Relaxed structures: amorphous B49H30N21 at 2.651 g/cm³

A learned potential made each cell by melting and quenching, and DFT then relaxed it at 0 K.

A cell of the glass, at a fixed density (B63H38N27), relaxed in r2SCAN+rVV10:
128
Lattice="8.8257 0 0 0 8.8257 0 0 0 8.8257" pbc="T T T"
H 4.711 6.285 0.021
N 7.376 0.314 0.06
B 8.39 5.179 0.123
H 4.855 1.982 0.191
H 1.307 3.61 0.241
B 1.247 7.896 0.165
B 2.982 7.744 0.524
B 6.964 7.822 0.599
N 7.531 2.645 0.714
B 4.96 4.054 0.721
B 3.122 3.09 0.784
B 2.288 1.565 0.926
N 4.616 2.618 0.943
H 0.643 8.6 0.862
H 5.743 6.305 1.011
B 1.955 6.5 1.041
H 5.89 7.955 1.032
B 7.593 1.278 1.059
H 5.123 0.269 1.264
N 7.636 4.966 1.295
H 8.798 7.342 1.45
B 3.1 0.245 1.669
B 7.448 3.646 1.72
N 7.831 7.33 1.775
N 2.769 4.008 1.942
H 0.655 4.569 1.893
N 4.533 0.54 2.059
N 5.08 4.601 2.055
B 5.402 6.014 2.054
B 1.693 4.958 2.198
B 3.087 7.442 2.165
B 4.81 1.963 2.332
B 2.476 2.593 2.337
N 7.741 0.886 2.409
B 7.585 5.951 2.353
H 0.987 8.822 2.472
H 0.685 1.549 2.588
N 4.431 7.039 2.738
H 5.858 2.098 2.841
H 0.52 3.155 2.759
H 6.372 6.155 2.825
B 1.782 6.636 2.762
B 7.739 8.336 2.839
B 3.97 4.104 2.884
N 1.147 2.385 2.972
H 0.731 7.017 3.02
H 6.158 8.346 2.981
B 2 8.526 2.988
N 7.521 3.268 3.099
B 5.008 8.416 3.093
N 3.772 2.558 3.237
B 7.437 1.87 3.398
H 1.497 4.45 3.57
N 8.168 5.534 3.639
B 2.185 5.426 3.824
N 3.676 5.026 4.032
B 4.356 6.334 4.031
B 7.954 4.225 4.054
N 7.806 7.892 4.173
H 6.356 7.101 4.326
B 2.181 0.606 4.367
B 1.478 2.139 4.396
B 3.181 2.048 4.503
N 4.815 8.819 4.625
N 7.383 1.441 4.731
B 8.367 6.567 4.668
H 3.558 7.065 4.733
H 5.701 0.471 4.821
H 6.434 4.66 4.775
N 5.62 6.556 4.816
H 5.428 2.216 4.875
H 1.798 5.704 4.943
H 0.642 6.753 4.994
B 7.806 0.127 5.135
H 2.655 8.66 5.215
B 3.641 0.675 5.252
H 5.617 3.73 5.273
B 2.891 4.747 5.267
H 1.918 7.486 5.33
H 0.291 8.755 5.267
B 2.353 3.219 5.447
B 4.637 7.496 5.385
B 0.846 0.967 5.518
N 8.315 3.671 5.453
N 5.742 2.79 5.649
B 6.339 5.529 5.595
B 0.727 2.809 5.696
B 7.272 2.489 5.756
N 7.678 6.05 6.004
H 4.528 5.032 6.201
H 3.167 5.455 6.162
H 6.17 8.382 6.326
B 3.357 1.962 6.352
H 0.899 5.168 6.418
B 8.376 4.806 6.487
B 2.086 7.474 6.483
N 7.177 8.52 6.469
N 5.415 5.125 6.729
B 3.835 7.493 6.802
B 3.13 0.195 6.93
B 4.978 2.533 6.936
B 1.852 2.747 7.029
B 7.789 7.201 7.001
B 0.511 1.628 7.063
N 7.734 1.996 7.149
B 1.446 6.027 7.156
H 5.1 6.008 7.164
B 1.363 0.108 7.293
B 3.445 3.364 7.289
B 0.588 7.425 7.438
H 5.366 1.549 7.479
B 7.33 0.67 7.567
B 5.138 4.049 7.757
N 8.092 4.326 7.832
H 5.897 7.218 7.888
B 7.732 3.024 8.193
N 6.831 6.926 8.19
B 4.082 8.397 8.16
B 2.206 3.819 8.325
B 3.747 6.615 8.266
B 3.664 4.599 8.422
B 2.331 5.541 8.448
H 6.713 5.954 8.447
H 5.108 0.038 8.467
B 1.34 1.461 8.482
B 2.668 0.409 8.622
H 6.028 4.099 8.722
B 0.779 6.243 8.677

A cell of the glass, at a fixed density (B62H38N26), relaxed in r2SCAN+rVV10:
126
Lattice="8.7587 0 0 0 8.7587 0 0 0 8.7587" pbc="T T T"
H 5.958 4.098 0.054
N 2.526 1.29 0.242
B 1.568 2.415 0.216
B 3.765 3.533 0.201
B 1.733 8.64 0.258
H 8.38 6.67 0.414
B 5.398 7.559 0.384
H 1.678 5.834 0.482
B 8.154 0.878 0.573
B 8.224 4.281 0.649
B 3.907 1.797 0.716
B 6.602 5.061 0.663
N 2.707 7.71 0.783
H 7.421 3.432 0.899
H 5.9 2.859 1.017
H 0.077 7.761 0.975
B 4.075 4.979 1.091
N 0.488 8.684 1.127
H 5.037 0.383 1.427
H 5.897 7.948 1.363
H 1.191 2.219 1.549
N 7.361 1.323 1.742
H 4.871 4.196 1.767
H 1.008 5.107 1.79
N 4.703 1.225 1.919
B 6.079 2.078 1.87
N 0.367 4.313 1.863
B 2.563 6.862 1.888
H 3.209 3.199 2.13
H 6.863 4.462 2.15
B 5.73 5.05 2.054
N 3.176 5.592 2.074
H 8.065 6.437 2.157
B 1.123 3.099 2.417
B 5.952 6.582 2.504
H 4.072 8.079 2.575
B 1.012 8.637 2.582
H 1.775 0.821 2.67
N 7.326 6.871 2.677
N 2.553 3.433 2.902
N 1.698 7.334 2.908
B 7.575 0.874 3.131
B 4.539 0.436 3.181
N 6.017 2.73 3.229
B 8.358 4.15 3.208
B 6.644 4.087 3.345
B 3.058 4.881 3.28
B 5 7.595 3.302
H 5.032 2.87 3.412
N 8.658 8.745 3.581
N 0.303 2.84 3.708
H 2.754 2.818 3.693
H 4.334 4.331 3.716
H 0.109 6.122 3.706
B 7.484 7.843 3.689
B 6.085 0.06 3.948
B 5.297 5.162 3.874
H 2.856 1.342 4.104
N 0.196 5.197 4.096
B 6.526 1.674 4.184
B 1.882 6.904 4.247
H 4.096 7.461 4.174
N 3.546 0.629 4.302
H 1.167 4.98 4.252
H 2.909 8.585 4.344
H 0.954 3.187 4.435
H 4.202 2.793 4.509
N 2.763 5.714 4.497
B 4.262 6.313 4.582
H 1.451 0.868 4.693
B 8.098 2.113 4.75
H 2.227 2.173 4.827
B 0.593 0.129 4.924
B 6.559 4.803 4.934
H 7.752 7.239 4.957
B 8.177 5.018 5.335
N 1.28 7.576 5.309
B 5.838 0.902 5.512
B 4.835 2.582 5.488
B 7.5 3.444 5.64
B 7.254 6.289 5.56
B 4.142 0.886 5.703
N 8.516 1.031 5.879
B 2.3 2.562 5.92
N 1.595 3.826 5.949
B 2.562 4.966 5.89
B 5.827 3.826 6.036
H 3.621 4.467 6.056
B 4.624 6.8 6.068
N 3.667 2.151 6.447
B 5.449 8.307 6.433
H 2.981 8.677 6.362
B 0.222 4.058 6.459
H 1.706 1.657 6.555
B 6.218 6.791 6.632
B 7.149 1.113 6.687
B 1.404 7.252 6.719
B 8.346 5.823 6.835
B 3.84 8.064 6.896
B 6.754 2.756 7.032
H 0.127 6.87 6.999
B 0.722 1.035 7.065
N 2.25 5.957 7.077
B 5.125 5.569 7.174
B 3.615 6.428 7.362
H 2.217 3.517 7.509
N 1.268 8.48 7.565
B 4.43 2.481 7.674
B 5.358 3.891 7.707
B 8.353 3.172 7.845
H 8.316 8.437 7.757
B 6.387 7.991 7.877
N 7.465 0.209 8.023
H 2.738 1.207 8.004
B 0.132 4.726 7.966
B 4.882 8.706 8.03
H 7.13 3.124 8.15
N 0.32 1.956 8.305
B 1.665 5.151 8.302
B 6.217 6.361 8.276
N 4.929 1.332 8.399
N 2.299 3.706 8.53
B 7.812 5.807 8.63
B 3.786 7.566 8.643
H 5.852 1.556 8.742
B 4.585 6.079 8.744

A cell of the glass, at a fixed density (B61H38N27), relaxed in r2SCAN+rVV10:
126
Lattice="8.7674 0 0 0 8.7674 0 0 0 8.7674" pbc="T T T"
B 5.937 6.033 0.283
N 6.106 0.798 0.403
N 6.706 3.227 0.441
N 0.219 3.78 0.44
H 5.319 4.214 0.379
B 3.515 5.398 0.385
B 1.304 4.727 0.579
B 4.502 1.008 0.68
B 1.965 7.102 0.718
N 4.02 2.491 0.848
N 0.818 6.142 0.769
H 8.412 8.636 0.79
H 4.926 2.967 0.897
B 1.616 0.024 1.18
H 2.253 0.983 1.39
H 1.205 2.087 1.42
H 5.918 6.006 1.471
N 0.19 0.054 1.642
H 3.42 5.467 1.552
H 3.559 2.689 1.731
H 7.607 6.001 1.753
H 4.502 6.932 1.774
B 6.983 3.509 1.889
H 2.198 4.568 1.892
N 2.421 7.752 1.932
B 6.103 0.518 1.956
H 8.678 0.999 1.977
B 8.689 3.75 1.997
H 6.304 7.282 1.956
N 4.498 0.381 2.143
B 0.002 6.299 2.059
B 3.872 7.802 2.208
H 6.126 4.156 2.383
B 0.822 2.398 2.525
B 8.293 7.787 2.505
N 6.772 8.037 2.463
H 4.524 4.939 2.584
B 7.583 5.02 2.643
B 6.429 1.917 2.74
B 1.579 3.997 2.737
H 2.849 1.594 2.759
H 6.387 5.816 2.761
B 7.963 2.457 2.906
B 4.143 1.394 3.204
N 5.156 2.403 3.197
B 2.12 7.381 3.329
B 2.282 2.525 3.404
H 4.933 3.372 3.363
B 0.383 5.137 3.404
H 8.684 0.517 3.641
B 4.697 5.441 3.652
B 0.416 7.006 3.673
B 6.247 8.018 3.844
B 3.451 6.683 3.947
H 5.107 7.792 3.877
B 6.379 5.594 3.964
H 4.215 0.634 4.165
H 4.233 4.435 4.284
B 1.717 4.69 4.322
B 0.998 1.975 4.4
B 8.282 2.986 4.449
B 7.748 4.657 4.411
H 6.776 6.709 4.361
N 0.388 0.631 4.544
B 1.245 8.162 4.554
H 5.778 2.434 4.704
B 3.301 5.23 4.704
B 2.864 8.148 4.84
N 6.648 0.119 4.906
B 2.564 2.341 5.066
B 0.287 5.472 5.088
B 3.494 0.919 5.179
H 5.262 3.822 5.31
B 7.988 0.193 5.403
H 7.764 2.275 5.395
B 1.073 3.303 5.397
H 5.519 6.627 5.406
B 0.273 7.109 5.402
B 2.607 3.983 5.544
N 5.839 3.018 5.551
B 7.255 3.432 5.69
B 3.557 6.869 5.738
H 8.055 7.652 5.886
N 5.015 7.244 6.046
B 5.648 8.642 5.988
N 4.638 0.941 6.197
H 7.044 6.178 6.233
B 1.719 7.667 6.237
H 1.517 0.87 6.438
B 3.459 5.235 6.381
H 8.011 0.776 6.465
H 3.643 3.029 6.49
B 0.463 4.361 6.478
B 5.284 2.202 6.699
H 5.771 4.891 6.703
B 0.773 6.146 6.803
N 7.781 4.031 6.937
B 7.009 5.314 7.01
H 5.267 6.918 6.99
N 1.371 0.109 7.115
H 4.162 0.622 7.088
B 2.517 6.435 7.122
H 6.305 8.735 7.066
H 1.866 2.26 7.159
B 2.01 4.795 7.171
H 6.285 1.936 7.348
N 4.259 3.1 7.338
B 4.682 4.595 7.295
B 8.692 0.286 7.647
N 2.005 2.094 8.174
B 8.49 6.541 8.197
N 7.944 7.941 8.19
N 8.365 1.587 8.29
B 2.212 0.528 8.37
N 7.271 5.598 8.45
B 6.502 8.319 8.37
N 3.689 0.261 8.466
B 3.187 3.002 8.464
B 7.654 4.117 8.495
N 3.048 6.718 8.53
N 2.522 4.393 8.599
N 5.496 7.328 8.558
B 4.134 7.691 8.562
B 6.985 1.897 8.733
B 0.635 2.444 8.71
N 4.881 5.024 8.706

A cell of the glass, at a fixed density (B62H38N26), relaxed in r2SCAN+rVV10:
126
Lattice="8.7587 0 0 0 8.7587 0 0 0 8.7587" pbc="T T T"
B 8.757 2.102 0.007
B 0.362 3.895 0.072
B 6.242 4.472 0.073
B 3.817 0.743 0.409
B 5.446 1.263 0.389
B 4.602 3.913 0.398
B 7.601 3.128 0.471
B 0.167 5.95 0.631
H 1.456 5.868 0.604
H 3.834 6.844 0.597
H 5.344 7.689 0.616
B 1.157 1.168 0.777
B 2.661 1.922 0.838
B 5.873 2.85 0.756
B 6.464 5.854 0.819
H 1.947 7.67 0.884
H 8.01 8.365 0.936
B 7.815 4.711 1.032
H 0.944 0.047 1.069
N 3.723 4.664 1.366
B 8.443 2.022 1.581
H 0.209 6.841 1.585
H 3.088 3.962 1.714
H 2.762 2.671 1.805
B 5.94 1.652 1.922
H 1.567 4.809 1.892
H 7.491 0.24 2.042
B 3.649 0.408 2.148
B 5.347 7.404 2.14
N 3.977 7.707 2.248
N 7.35 1.223 2.251
N 5.796 6.013 2.265
H 6.172 8.213 2.35
H 6.891 3.67 2.474
N 7.585 4.439 2.482
H 4.257 2.301 2.641
B 4.566 5.097 2.613
N 0.522 2.603 2.746
B 0.572 6.405 2.749
N 4.71 1.418 2.836
B 1.982 2.23 2.803
N 1.177 5.009 2.813
N 2.346 0.828 2.981
H 5.011 4.062 3.014
B 0.101 3.985 3.055
B 6.921 5.586 3.243
B 3.129 7.015 3.165
N 1.624 7.313 3.228
H 7.795 7.601 3.314
B 1.297 8.749 3.322
B 8.156 1.608 3.467
N 8.034 6.626 3.519
N 3.522 5.671 3.666
N 2.673 3.288 3.769
B 2.282 4.766 3.836
N 0.04 0.363 3.934
H 3.692 3.235 3.914
H 5.866 8.048 4.018
H 3.251 7.921 4.075
N 7.358 2.528 4.228
H 0.067 4.334 4.288
H 1.465 7.134 4.313
H 6.002 0.855 4.436
B 4.94 1.394 4.351
B 6.282 3.271 4.573
H 5.525 6.511 4.58
H 2.346 2.88 4.651
B 6.672 5.004 4.833
N 5.417 7.518 4.762
B 7.909 3.715 4.853
H 2.976 0.951 4.954
H 1.61 1.672 5.001
N 5.032 2.774 4.969
B 4.004 7.937 4.98
B 8.175 6.547 5.073
N 3.906 0.651 5.224
B 8.295 0.248 5.267
N 1.914 5.089 5.305
B 3.362 5.647 5.326
H 1.784 8.622 5.337
H 5.662 5.115 5.414
H 7.414 5.549 5.691
B 0.96 6.251 5.739
H 4.096 4.891 5.824
N 7.624 7.773 5.839
B 1.956 7.626 5.941
B 1.301 2.205 5.991
N 3.368 7.031 5.96
H 6.19 1.13 6.081
B 8.714 3.296 6.138
B 6.096 7.845 6.099
B 8.574 1.459 6.343
B 4.766 3.129 6.308
B 1.566 3.963 6.259
H 7.753 2.363 6.49
N 5.716 0.444 6.662
B 4.205 0.845 6.703
H 5.204 4.107 6.733
H 5.604 5.958 7.044
N 3.894 2.296 7.138
B 2.422 2.719 7.129
H 6.298 2.713 7.129
H 8.023 3.891 7.085
N 5.488 6.959 7.211
B 8.321 7.696 7.24
B 0.354 4.505 7.292
B 1.131 7.26 7.271
B 8.744 6.051 7.423
B 3.963 7.256 7.358
B 1.999 8.67 7.437
B 1.129 1.34 7.526
H 6.498 4.573 7.676
N 3.509 8.707 7.739
B 7.969 0.979 7.829
B 6.348 0.535 8.03
B 1.929 4.17 7.952
H 4.279 4.448 8.039
B 6.625 2.159 8.145
N 3.387 6.466 8.503
B 7.719 6.694 8.523
B 6.124 7.267 8.565
B 7.574 8.311 8.609
B 4.129 2.333 8.682
B 1.597 2.7 8.658
B 3.228 5.012 8.678
B 1.954 6.949 8.718

A cell of the glass, at a fixed density (B63H38N27), relaxed in r2SCAN+rVV10:
128
Lattice="8.8257 0 0 0 8.8257 0 0 0 8.8257" pbc="T T T"
B 4.588 3.831 0.033
N 3.636 6.807 0.035
N 5.7 8.627 0.145
H 8.49 0.947 0.318
B 6.175 2.744 0.445
N 0.251 5.388 0.411
H 3.183 7.663 0.367
H 0.283 3.129 0.54
B 7.784 4.678 0.503
H 5.72 6.507 0.565
B 5.067 1.056 0.707
B 7.125 8.175 0.68
B 1.478 4.739 0.756
N 1.284 3.231 0.851
B 1.864 0.129 1.036
N 8.03 0.524 1.134
N 4.645 4.75 1.052
N 1.108 7.608 1.17
B 3.779 5.917 1.287
B 5.772 4.079 1.523
H 3.297 3.006 1.602
H 7.009 7.442 1.602
N 2.425 5.395 1.749
B 7.431 1.613 1.915
N 7.052 4.75 1.869
B 0.337 8.721 1.875
B 5.835 2.073 1.95
H 5.096 7.426 2.133
B 3.086 0.391 2.241
H 6.859 5.709 2.17
H 8.79 5.859 2.182
B 0.992 2.8 2.329
B 1.729 6.7 2.272
B 4.667 0.985 2.357
N 4.3 6.844 2.372
B 1.462 1.027 2.484
N 8.323 2.632 2.556
N 3.376 3.135 2.61
H 4.391 3.097 2.736
H 6.762 8.645 2.726
B 3.005 7.604 2.898
B 2.74 4.493 2.979
N 0.478 6.223 2.989
B 6.252 0.815 3.053
B 7.509 3.818 3.118
B 2.801 1.844 3.255
H 5.405 4.504 3.299
H 8.406 2.07 3.433
H 6.497 3.262 3.361
N 1.402 3.945 3.401
B 8.52 7.388 3.507
B 0.478 0.036 3.586
B 4.162 6.616 3.825
N 7.223 6.874 3.808
H 7.483 5.871 3.856
B 2.107 0.106 3.97
B 0.555 5.069 4.011
B 4.971 0.632 4.097
N 3.588 5.212 4.127
H 1.598 3.358 4.22
N 8.05 4.491 4.333
B 4.949 4.528 4.382
H 6.821 2.44 4.509
B 3.408 7.987 4.523
B 6.03 6.752 4.568
B 8.561 0.931 4.748
B 6.745 1.182 4.662
H 1.675 6.609 4.678
H 8.641 2.198 4.849
B 4.937 7.887 4.798
B 2.361 1.652 4.917
B 4.101 1.885 4.852
N 4.842 3.168 5.124
N 1.388 5.747 5.152
N 5.822 5.422 5.304
B 2.75 5.118 5.411
B 2.479 0.012 5.613
B 6.137 2.54 5.62
H 2.607 3.972 5.628
B 7.261 4.784 5.574
H 0.104 7.342 5.599
B 0.939 2.052 5.692
H 0.609 3.368 5.702
H 7.268 7.787 5.833
B 7.534 0.204 5.905
H 4.537 1.248 5.996
H 4.38 3.467 6.006
H 3.498 6.885 6.099
B 3.327 1.381 6.219
B 0.496 6.41 6.216
B 5.91 8.043 6.206
B 6.188 0.972 6.296
B 0.292 0.5 6.385
N 6.939 3.52 6.385
N 3.506 5.931 6.501
B 5.052 5.708 6.635
N 8.033 5.657 6.615
H 3.449 3.816 6.905
B 0.737 3.333 6.979
B 1.496 8.348 7.009
H 6.245 3.873 7.051
B 3.059 0.116 7.194
H 1.284 4.342 7.171
H 8.47 4.891 7.159
B 7.718 1.218 7.262
N 5.78 6.897 7.259
B 0.554 1.787 7.447
H 5.527 2.044 7.435
B 7.947 2.942 7.426
H 3.969 8.253 7.382
H 5.178 4.797 7.457
N 1.336 6.89 7.494
B 7.168 6.366 7.665
H 8.175 8.152 7.726
B 2.693 6.174 7.786
B 3.305 1.57 7.935
B 3.405 3.188 7.871
H 5.821 0.12 7.995
H 7.261 0.82 8.209
H 2.351 5.075 8.316
B 1.861 0.771 8.365
B 4.787 2.264 8.362
B 1.907 2.542 8.401
N 7.92 7.433 8.412
H 6.904 5.464 8.532
B 5.14 7.199 8.642
N 7.516 3.32 8.815
B 0.452 6.833 8.822

A cell of the glass, at a fixed density (B62H39N27), relaxed in r2SCAN+rVV10:
128
Lattice="8.7994 0 0 0 8.7994 0 0 0 8.7994" pbc="T T T"
N 5.809 1.213 0.047
B 1.669 7.514 0.05
B 8.107 6.415 0.063
B 4.299 6.872 0.126
H 7.595 8.683 0.127
N 0.805 6.181 0.195
B 1.325 0.694 0.267
B 6.177 8.623 0.301
H 1.138 3.463 0.429
B 3.361 4.549 0.491
B 0.139 2.935 0.734
N 3.996 3.175 0.691
H 4.096 0.941 0.883
H 5.597 1.73 0.884
B 5.89 5.328 0.895
H 7.726 7.052 0.925
N 0.413 1.474 1.142
B 3.219 2.038 1.073
H 8.311 1.015 1.235
H 1.321 4.781 1.378
H 8.474 8.224 1.528
H 4.922 3.575 1.571
H 8.175 4.664 1.559
B 1.187 6.012 1.662
B 3.885 7.487 1.676
B 2.238 8.16 1.679
N 6.225 8.163 1.704
B 3.664 0.365 1.842
H 6.822 2.053 1.914
N 8.337 3.731 1.911
N 5.83 4.144 1.867
B 2.417 4.884 1.912
B 6.033 6.642 1.944
B 6.943 3.197 2.239
H 7.063 8.484 2.18
H 7.965 6.151 2.4
B 2.427 2.362 2.463
B 1.113 1.385 2.556
B 2.772 6.481 2.627
B 8.798 7.973 2.618
B 5.01 8.411 2.552
N 0.139 6.426 2.679
N 1.296 8.701 2.747
N 1.905 3.777 2.838
H 8.03 1.877 3.141
B 4.614 6.718 3.079
H 3.526 2.476 3.248
B 0.435 3.61 3.196
B 5.916 4.521 3.297
B 4.104 0.749 3.397
H 6.662 0.951 3.44
H 8.02 8.362 3.428
N 0.165 2.096 3.47
B 6.194 6.103 3.467
N 6.713 3.346 3.747
H 6.953 7.023 3.698
H 4.946 1.653 3.797
B 2.879 3.4 3.845
B 5.686 0.532 3.945
B 1.874 8.349 3.993
B 0.276 5.957 4.129
H 6.315 2.548 4.217
B 3.565 5.954 4.155
H 7.49 3.804 4.256
N 0.053 4.524 4.345
B 2.12 6.72 4.286
H 4.992 3.952 4.411
B 3.907 4.399 4.558
B 3.19 0.448 4.729
H 1.489 5.802 4.722
H 8.042 0.711 4.751
B 0.146 1.5 4.828
B 4.994 6.857 4.919
B 6.741 6.962 5.027
H 8.685 7.742 5.093
N 8.308 6.793 5.172
B 1.558 0.662 5.275
B 5.816 8.423 5.324
H 5.298 2.779 5.353
B 2.744 3.306 5.514
B 2.478 7.865 5.515
H 7.45 2.683 5.628
H 6.521 4.902 5.627
B 4.152 8.077 5.639
B 0.204 3.994 5.676
B 2.747 1.629 5.807
N 8.461 2.628 5.82
H 1.636 3.808 5.777
B 4.222 5.401 5.92
H 8.09 0.487 6.059
B 5.897 5.791 6.112
H 3.253 5.948 6.281
B 5.606 2.489 6.442
B 6.27 0.888 6.484
B 8.754 6.352 6.552
H 1.127 6.639 6.643
B 3.892 2.402 6.698
B 1.815 0.099 6.79
B 3.357 4.135 6.888
N 8.755 4.82 6.932
N 7.713 0.754 6.985
B 5.109 8.486 6.983
B 3.287 8.143 7.079
B 8.509 2.059 7.203
N 6.035 3.706 7.338
H 0.846 1.906 7.363
B 4.989 4.851 7.357
B 3.23 1.055 7.488
N 7.9 7.086 7.513
B 5.02 1.284 7.583
B 6.506 6.507 7.574
H 3.646 3.099 7.655
H 2.808 6.27 7.705
B 7.467 4.219 7.79
B 8.203 8.467 7.833
B 1.141 5.099 7.93
N 2.426 4.577 7.954
N 0.919 8.577 7.991
N 2.997 7.176 8.154
N 5.559 7.602 8.161
H 5.911 3.299 8.262
H 1.977 2.426 8.353
N 7.977 2.904 8.373
N 2.429 1.562 8.672
H 7.172 2.322 8.687
N 7.067 5.343 8.682
H 4.651 2.981 8.763
N 4.605 5.376 8.791
